Relaxed structures from a DFT study of SiHCH3 adsorbed on Si-terminated C49-TiSi2(021) (axes a < c < b)

They can include metastable forms and reference structures, such as a clean host or a free molecule. Learned potentials proposed many of the starting structures, and made any amorphous part.

A slab (CH4Si61Ti30), relaxed in rev-vdW-DF2 with the first 50 atoms held:
96
Lattice="11.7086 0 0 -1.6479 11.592 0 0 0 25" pbc="T T F"
Si 1.822 2.099 6
Si 10.859 4.418 6
Si 8.188 6.736 6
Si 5.517 9.055 6
Si 2.845 11.373 6
Si 8.806 2.053 6.371
Si 6.135 4.371 6.371
Si 3.464 6.689 6.371
Si 0.793 9.008 6.371
Si 9.83 11.326 6.371
Ti 7.108 0.096 7.026
Ti 4.437 2.414 7.026
Ti 1.766 4.732 7.026
Ti -0.906 7.051 7.026
Ti 8.132 9.369 7.026
Ti 11.299 2.226 7.299
Ti 8.627 4.544 7.299
Ti 5.956 6.863 7.299
Ti 3.285 9.181 7.299
Ti 0.614 11.499 7.299
Si 9.6 0.269 7.954
Si 6.929 2.587 7.954
Si 4.258 4.906 7.954
Si 1.586 7.224 7.954
Si -1.085 9.543 7.954
Si 4.876 0.222 8.325
Si 2.205 2.541 8.325
Si -0.466 4.859 8.325
Si 8.571 7.177 8.325
Si 5.9 9.496 8.325
Si 0.732 0.844 9.162
Si 9.77 3.162 9.162
Si 7.098 5.481 9.162
Si 4.427 7.799 9.162
Si 1.756 10.117 9.162
Si 7.717 0.797 9.533
Si 5.045 3.115 9.533
Si 2.374 5.434 9.533
Si -0.297 7.752 9.533
Si 8.74 10.07 9.533
Ti 3.347 1.158 10.188
Ti 0.676 3.477 10.188
Ti 9.713 5.795 10.188
Ti 7.042 8.114 10.188
Ti 4.371 10.432 10.188
Ti 10.209 0.97 10.46
Ti 7.538 3.289 10.46
Ti 4.866 5.607 10.46
Ti 2.195 7.926 10.46
Ti -0.476 10.244 10.46
Si 5.87 1.332 11.111
Si 3.166 3.656 11.145
Si 0.505 5.977 11.122
Si 9.53 8.29 11.111
Si 6.864 10.607 11.13
Si 1.129 1.313 11.525
Si 10.191 3.637 11.519
Si 7.525 5.966 11.517
Si 4.847 8.288 11.516
Si 2.174 10.607 11.517
Si 8.726 1.943 12.323
Si 6.061 4.27 12.318
Si 3.373 6.604 12.318
Si 0.712 8.921 12.326
Si 9.743 11.233 12.384
Si 3.987 1.792 12.754
Si 1.23 4.175 12.82
Si 10.292 6.46 12.756
Si 7.619 8.77 12.787
Si 4.943 11.093 12.803
Ti 8.59 4.485 13.344
Ti 5.916 6.813 13.334
Ti 3.231 9.136 13.344
Ti 11.237 2.198 13.418
Ti 0.573 11.465 13.373
Ti 10.157 8.951 13.537
Ti 6.469 2.046 13.603
Ti 3.838 4.423 13.582
Ti 1.107 6.707 13.603
Ti 7.459 11.298 13.578
Si 2.327 2.53 14.277
Si 8.507 7.064 14.336
Si 5.81 9.389 14.344
Si 4.819 0.12 14.366
Si -0.604 4.851 14.363
Si 8.876 2.097 14.642
Si 6.235 4.469 14.631
Si 3.544 6.808 14.63
Si 0.836 9.117 14.652
Si 9.831 11.163 14.754
H -0.337 2.386 15.316
Si 0.902 1.381 15.64
C 1.033 1.573 17.506
H 1.232 2.623 17.763
H 1.86 0.953 17.88
H 0.098 1.249 17.983

A slab (CH4Si61Ti30), relaxed in rev-vdW-DF2 with the first 50 atoms held:
96
Lattice="11.7086 0 0 -1.6479 11.592 0 0 0 25" pbc="T T F"
Si 1.822 2.099 6
Si 10.859 4.418 6
Si 8.188 6.736 6
Si 5.517 9.055 6
Si 2.845 11.373 6
Si 8.806 2.053 6.371
Si 6.135 4.371 6.371
Si 3.464 6.689 6.371
Si 0.793 9.008 6.371
Si 9.83 11.326 6.371
Ti 7.108 0.096 7.026
Ti 4.437 2.414 7.026
Ti 1.766 4.732 7.026
Ti -0.906 7.051 7.026
Ti 8.132 9.369 7.026
Ti 11.299 2.226 7.299
Ti 8.627 4.544 7.299
Ti 5.956 6.863 7.299
Ti 3.285 9.181 7.299
Ti 0.614 11.499 7.299
Si 9.6 0.269 7.954
Si 6.929 2.587 7.954
Si 4.258 4.906 7.954
Si 1.586 7.224 7.954
Si -1.085 9.543 7.954
Si 4.876 0.222 8.325
Si 2.205 2.541 8.325
Si -0.466 4.859 8.325
Si 8.571 7.177 8.325
Si 5.9 9.496 8.325
Si 0.732 0.844 9.162
Si 9.77 3.162 9.162
Si 7.098 5.481 9.162
Si 4.427 7.799 9.162
Si 1.756 10.117 9.162
Si 7.717 0.797 9.533
Si 5.045 3.115 9.533
Si 2.374 5.434 9.533
Si -0.297 7.752 9.533
Si 8.74 10.07 9.533
Ti 3.347 1.158 10.188
Ti 0.676 3.477 10.188
Ti 9.713 5.795 10.188
Ti 7.042 8.114 10.188
Ti 4.371 10.432 10.188
Ti 10.209 0.97 10.46
Ti 7.538 3.289 10.46
Ti 4.866 5.607 10.46
Ti 2.195 7.926 10.46
Ti -0.476 10.244 10.46
Si 5.841 1.333 11.149
Si 3.171 3.664 11.126
Si 0.501 5.971 11.128
Si 9.54 8.293 11.131
Si 6.879 10.611 11.124
Si 1.141 1.33 11.506
Si 10.189 3.647 11.516
Si 7.517 5.964 11.517
Si 4.853 8.276 11.51
Si 2.163 10.585 11.507
Si 8.722 1.949 12.32
Si 6.045 4.274 12.322
Si 3.376 6.588 12.317
Si 9.737 11.219 12.314
Si 0.722 8.922 12.394
Si 3.897 1.853 12.808
Si 1.251 4.136 12.806
Si 10.293 6.463 12.789
Si 7.623 8.777 12.803
Si 4.984 11.077 12.801
Ti 11.253 2.166 13.337
Ti 8.587 4.497 13.339
Ti 5.904 6.813 13.344
Ti 3.259 9.122 13.317
Ti 0.546 11.471 13.296
Ti 6.486 2.077 13.594
Ti 3.781 4.372 13.608
Ti 1.111 6.669 13.576
Ti 10.155 8.995 13.591
Ti 7.492 11.316 13.608
Si 4.855 0.174 14.278
Si 2.095 2.457 14.362
Si -0.547 4.77 14.353
Si 8.496 7.088 14.356
Si 5.847 9.379 14.358
Si 8.896 2.147 14.635
Si 6.215 4.475 14.636
Si 3.514 6.791 14.636
Si 9.928 11.395 14.63
Si 0.82 8.996 14.769
Si 2.213 10.488 15.988
H 1.276 11.434 16.681
H 4.065 9.042 16.877
C 3.337 9.74 17.309
H 3.88 10.549 17.82
H 2.718 9.208 18.047

A slab (CH4Si61Ti30), relaxed in rev-vdW-DF2 with the first 50 atoms held:
96
Lattice="11.7086 0 0 -1.6479 11.592 0 0 0 25" pbc="T T F"
Si 1.822 2.099 6
Si 10.859 4.418 6
Si 8.188 6.736 6
Si 5.517 9.055 6
Si 2.845 11.373 6
Si 8.806 2.053 6.371
Si 6.135 4.371 6.371
Si 3.464 6.689 6.371
Si 0.793 9.008 6.371
Si 9.83 11.326 6.371
Ti 7.108 0.096 7.026
Ti 4.437 2.414 7.026
Ti 1.766 4.732 7.026
Ti -0.906 7.051 7.026
Ti 8.132 9.369 7.026
Ti 11.299 2.226 7.299
Ti 8.627 4.544 7.299
Ti 5.956 6.863 7.299
Ti 3.285 9.181 7.299
Ti 0.614 11.499 7.299
Si 9.6 0.269 7.954
Si 6.929 2.587 7.954
Si 4.258 4.906 7.954
Si 1.586 7.224 7.954
Si -1.085 9.543 7.954
Si 4.876 0.222 8.325
Si 2.205 2.541 8.325
Si -0.466 4.859 8.325
Si 8.571 7.177 8.325
Si 5.9 9.496 8.325
Si 0.732 0.844 9.162
Si 9.77 3.162 9.162
Si 7.098 5.481 9.162
Si 4.427 7.799 9.162
Si 1.756 10.117 9.162
Si 7.717 0.797 9.533
Si 5.045 3.115 9.533
Si 2.374 5.434 9.533
Si -0.297 7.752 9.533
Si 8.74 10.07 9.533
Ti 3.347 1.158 10.188
Ti 0.676 3.477 10.188
Ti 9.713 5.795 10.188
Ti 7.042 8.114 10.188
Ti 4.371 10.432 10.188
Ti 10.209 0.97 10.46
Ti 7.538 3.289 10.46
Ti 4.866 5.607 10.46
Ti 2.195 7.926 10.46
Ti -0.476 10.244 10.46
Si 5.863 1.328 11.112
Si 3.169 3.669 11.127
Si 0.502 5.97 11.136
Si 9.537 8.291 11.132
Si 6.858 10.613 11.143
Si 1.125 1.312 11.499
Si 10.183 3.635 11.516
Si 7.514 5.959 11.512
Si 4.825 8.274 11.511
Si 2.15 10.557 11.493
Si 8.711 1.949 12.339
Si 6.045 4.27 12.337
Si 3.373 6.56 12.339
Si 0.693 8.881 12.328
Si 9.722 11.212 12.318
Si 3.932 1.799 12.662
Si 1.269 4.147 12.845
Si 10.293 6.459 12.808
Si 7.619 8.783 12.807
Si 4.936 11.123 12.872
Ti 5.894 6.835 13.32
Ti 0.542 11.441 13.296
Ti 11.259 2.171 13.368
Ti 8.586 4.491 13.354
Ti 3.239 9.115 13.373
Ti 6.462 2.087 13.601
Ti 3.837 4.289 13.631
Ti 1.119 6.678 13.611
Ti 10.158 9.004 13.607
Ti 7.476 11.324 13.619
Si 4.599 0.074 14.325
Si 2.158 2.353 14.299
Si -0.547 4.77 14.371
Si 8.498 7.094 14.366
Si 5.824 9.394 14.367
Si 0.87 9.103 14.647
Si 9.906 11.407 14.636
Si 8.906 2.149 14.657
Si 6.293 4.609 14.666
Si 3.534 6.755 14.653
Si 4.682 2.263 15.429
H 6.333 2.08 15.453
C 4.517 2.383 17.304
H 3.464 2.272 17.596
H 4.875 3.365 17.65
H 5.114 1.595 17.786

A slab (CH4Si61Ti30), relaxed in rev-vdW-DF2 with the first 50 atoms held:
96
Lattice="11.7086 0 0 -1.6479 11.592 0 0 0 25" pbc="T T F"
Si 1.822 2.099 6
Si 10.859 4.418 6
Si 8.188 6.736 6
Si 5.517 9.055 6
Si 2.845 11.373 6
Si 8.806 2.053 6.371
Si 6.135 4.371 6.371
Si 3.464 6.689 6.371
Si 0.793 9.008 6.371
Si 9.83 11.326 6.371
Ti 7.108 0.096 7.026
Ti 4.437 2.414 7.026
Ti 1.766 4.732 7.026
Ti -0.906 7.051 7.026
Ti 8.132 9.369 7.026
Ti 11.299 2.226 7.299
Ti 8.627 4.544 7.299
Ti 5.956 6.863 7.299
Ti 3.285 9.181 7.299
Ti 0.614 11.499 7.299
Si 9.6 0.269 7.954
Si 6.929 2.587 7.954
Si 4.258 4.906 7.954
Si 1.586 7.224 7.954
Si -1.085 9.543 7.954
Si 4.876 0.222 8.325
Si 2.205 2.541 8.325
Si -0.466 4.859 8.325
Si 8.571 7.177 8.325
Si 5.9 9.496 8.325
Si 0.732 0.844 9.162
Si 9.77 3.162 9.162
Si 7.098 5.481 9.162
Si 4.427 7.799 9.162
Si 1.756 10.117 9.162
Si 7.717 0.797 9.533
Si 5.045 3.115 9.533
Si 2.374 5.434 9.533
Si -0.297 7.752 9.533
Si 8.74 10.07 9.533
Ti 3.347 1.158 10.188
Ti 0.676 3.477 10.188
Ti 9.713 5.795 10.188
Ti 7.042 8.114 10.188
Ti 4.371 10.432 10.188
Ti 10.209 0.97 10.46
Ti 7.538 3.289 10.46
Ti 4.866 5.607 10.46
Ti 2.195 7.926 10.46
Ti -0.476 10.244 10.46
Si 5.844 1.335 11.128
Si 3.174 3.656 11.131
Si 0.513 5.974 11.124
Si 9.536 8.289 11.149
Si 6.866 10.619 11.126
Si 1.151 1.328 11.517
Si 10.195 3.639 11.51
Si 7.506 5.948 11.507
Si 4.835 8.286 11.506
Si 2.175 10.602 11.516
Si 8.718 1.951 12.318
Si 3.371 6.583 12.314
Si 0.708 8.905 12.32
Si 9.739 11.23 12.322
Si 6.064 4.285 12.394
Si 3.927 1.826 12.789
Si 1.256 4.14 12.803
Si 10.326 6.44 12.802
Si 7.592 8.808 12.808
Si 4.946 11.092 12.806
Ti 11.247 2.176 13.344
Ti 8.602 4.485 13.317
Ti 5.888 6.834 13.296
Ti 3.239 9.121 13.337
Ti 0.573 11.452 13.339
Ti 6.453 2.033 13.576
Ti 3.789 4.359 13.591
Ti 1.126 6.679 13.608
Ti 10.181 9.033 13.595
Ti 7.476 11.327 13.609
Si 8.549 7.13 14.279
Si 4.795 0.133 14.353
Si 2.13 2.451 14.356
Si -0.519 4.742 14.359
Si 5.79 9.413 14.362
Si 8.856 2.155 14.636
Si 3.562 6.758 14.63
Si 0.882 9.102 14.635
Si 9.91 11.43 14.636
Si 6.161 4.359 14.769
Si 7.547 5.857 15.988
H 6.607 6.802 16.679
H 9.433 4.455 16.88
C 8.667 5.111 17.314
H 9.164 5.923 17.865
H 8.051 4.531 18.018

A slab (CH4Si61Ti30), relaxed in rev-vdW-DF2 with the first 50 atoms held:
96
Lattice="11.7086 0 0 -1.6479 11.592 0 0 0 25" pbc="T T F"
Si 1.822 2.099 6
Si 10.859 4.418 6
Si 8.188 6.736 6
Si 5.517 9.055 6
Si 2.845 11.373 6
Si 8.806 2.053 6.371
Si 6.135 4.371 6.371
Si 3.464 6.689 6.371
Si 0.793 9.008 6.371
Si 9.83 11.326 6.371
Ti 7.108 0.096 7.026
Ti 4.437 2.414 7.026
Ti 1.766 4.732 7.026
Ti -0.906 7.051 7.026
Ti 8.132 9.369 7.026
Ti 11.299 2.226 7.299
Ti 8.627 4.544 7.299
Ti 5.956 6.863 7.299
Ti 3.285 9.181 7.299
Ti 0.614 11.499 7.299
Si 9.6 0.269 7.954
Si 6.929 2.587 7.954
Si 4.258 4.906 7.954
Si 1.586 7.224 7.954
Si -1.085 9.543 7.954
Si 4.876 0.222 8.325
Si 2.205 2.541 8.325
Si -0.466 4.859 8.325
Si 8.571 7.177 8.325
Si 5.9 9.496 8.325
Si 0.732 0.844 9.162
Si 9.77 3.162 9.162
Si 7.098 5.481 9.162
Si 4.427 7.799 9.162
Si 1.756 10.117 9.162
Si 7.717 0.797 9.533
Si 5.045 3.115 9.533
Si 2.374 5.434 9.533
Si -0.297 7.752 9.533
Si 8.74 10.07 9.533
Ti 3.347 1.158 10.188
Ti 0.676 3.477 10.188
Ti 9.713 5.795 10.188
Ti 7.042 8.114 10.188
Ti 4.371 10.432 10.188
Ti 10.209 0.97 10.46
Ti 7.538 3.289 10.46
Ti 4.866 5.607 10.46
Ti 2.195 7.926 10.46
Ti -0.476 10.244 10.46
Si 5.843 1.336 11.135
Si 3.168 3.657 11.138
Si 0.509 5.973 11.134
Si 9.537 8.3 11.134
Si 6.87 10.606 11.138
Si 1.142 1.322 11.515
Si 10.167 3.61 11.486
Si 7.486 5.937 11.486
Si 4.843 8.272 11.515
Si 2.176 10.602 11.512
Si 8.709 1.929 12.325
Si 6.027 4.256 12.325
Si 3.369 6.584 12.323
Si 0.707 8.909 12.312
Si 9.739 11.217 12.323
Si 10.297 6.468 12.745
Si 3.924 1.828 12.813
Si 1.278 4.154 12.837
Si 7.627 8.805 12.837
Si 4.952 11.098 12.813
Ti 8.563 4.47 13.275
Ti 3.242 9.134 13.334
Ti 0.573 11.451 13.334
Ti 11.253 2.182 13.355
Ti 5.919 6.811 13.355
Ti 6.465 2.053 13.617
Ti 3.785 4.373 13.615
Ti 1.122 6.708 13.586
Ti 10.178 9.01 13.586
Ti 7.492 11.318 13.615
Si -0.651 4.748 14.317
Si 8.487 6.979 14.318
Si 4.799 0.133 14.361
Si 2.124 2.446 14.371
Si 5.818 9.402 14.371
Si 8.902 2.158 14.637
Si 6.226 4.48 14.637
Si 3.549 6.791 14.636
Si 0.88 9.108 14.626
Si 9.919 11.425 14.636
Si 9.904 6.014 16.018
H -0.931 7.023 16.701
H 8.389 4.245 16.968
C 9.047 5.025 17.374
H 9.805 4.549 18.016
H 8.447 5.701 18.002
